Relaxed structures: Ru(0001) on Ta-ended TaN(0001) (tungsten carbide structure)

The metal film is strained to fit the substrate, and the learned potential PET-MAD placed it. DFT then relaxed the substrate's upper half and the film's two nearest planes, with the rest of the film rigid.

The substrate's slab alone (21 N and 21 Ta atoms), relaxed in r2SCAN+rVV10:
42
Lattice="-1.4649 7.6119 0 -7.3246 2.5373 0 0 0 26.7414" pbc="T T F"
N -1.464 0.846 5.5
N -5.859 3.384 5.5
N -2.929 3.383 5.5
N -7.324 5.921 5.5
N -4.394 5.921 5.5
N -1.464 5.921 5.5
N -5.859 8.458 5.5
Ta 0 0 6.539
Ta -4.394 2.537 6.539
Ta -1.465 2.537 6.539
Ta -5.859 5.074 6.539
Ta -2.93 5.074 6.539
Ta -7.324 7.612 6.539
Ta -4.395 7.612 6.539
N -1.465 0.846 8.089
N -5.86 3.383 8.089
N -2.93 3.383 8.089
N -7.325 5.92 8.089
N -4.395 5.92 8.089
N -1.465 5.92 8.089
N -5.86 8.458 8.089
Ta -0.001 0 9.496
Ta -4.395 2.537 9.496
Ta -1.465 2.537 9.496
Ta -5.86 5.074 9.496
Ta -2.93 5.074 9.496
Ta -7.325 7.612 9.496
Ta -4.395 7.612 9.496
N -1.465 0.845 10.913
N -5.86 3.383 10.913
N -2.93 3.383 10.913
N -7.325 5.92 10.913
N -4.395 5.92 10.913
N -1.465 5.92 10.913
N -5.86 8.457 10.913
Ta -4.398 2.535 12.368
Ta -1.468 2.535 12.368
Ta -5.863 5.072 12.368
Ta -2.933 5.072 12.368
Ta -7.328 7.609 12.368
Ta -4.398 7.61 12.368
Ta -1.468 7.61 12.368

The strained film alone (36 Ru atoms), relaxed in r2SCAN+rVV10:
36
Lattice="-1.4649 7.6119 0 -7.3246 2.5373 0 0 0 26.7414" pbc="T T F"
Ru -1.702 0.857 14.653
Ru -4.143 1.703 14.653
Ru -6.585 2.549 14.653
Ru -2.19 3.394 14.653
Ru -4.631 4.24 14.653
Ru -7.073 5.086 14.653
Ru -2.678 5.932 14.653
Ru -5.12 6.777 14.653
Ru -7.561 7.623 14.653
Ru -1.214 2.267 16.772
Ru -3.655 3.113 16.772
Ru -6.097 3.959 16.772
Ru -1.702 4.805 16.772
Ru -4.144 5.65 16.772
Ru -6.585 6.496 16.772
Ru -2.191 7.342 16.772
Ru -4.632 8.188 16.772
Ru -7.074 9.033 16.772
Ru -1.704 0.861 18.949
Ru -4.145 1.706 18.949
Ru -6.587 2.552 18.949
Ru -2.192 3.398 18.949
Ru -4.633 4.244 18.949
Ru -7.075 5.089 18.949
Ru -2.68 5.935 18.949
Ru -5.122 6.781 18.949
Ru -7.563 7.627 18.949
Ru -1.215 2.27 21.077
Ru -3.657 3.116 21.077
Ru -6.098 3.962 21.077
Ru -1.703 4.807 21.077
Ru -4.145 5.653 21.077
Ru -6.587 6.499 21.077
Ru -2.192 7.345 21.077
Ru -4.633 8.191 21.077
Ru -7.075 9.036 21.077
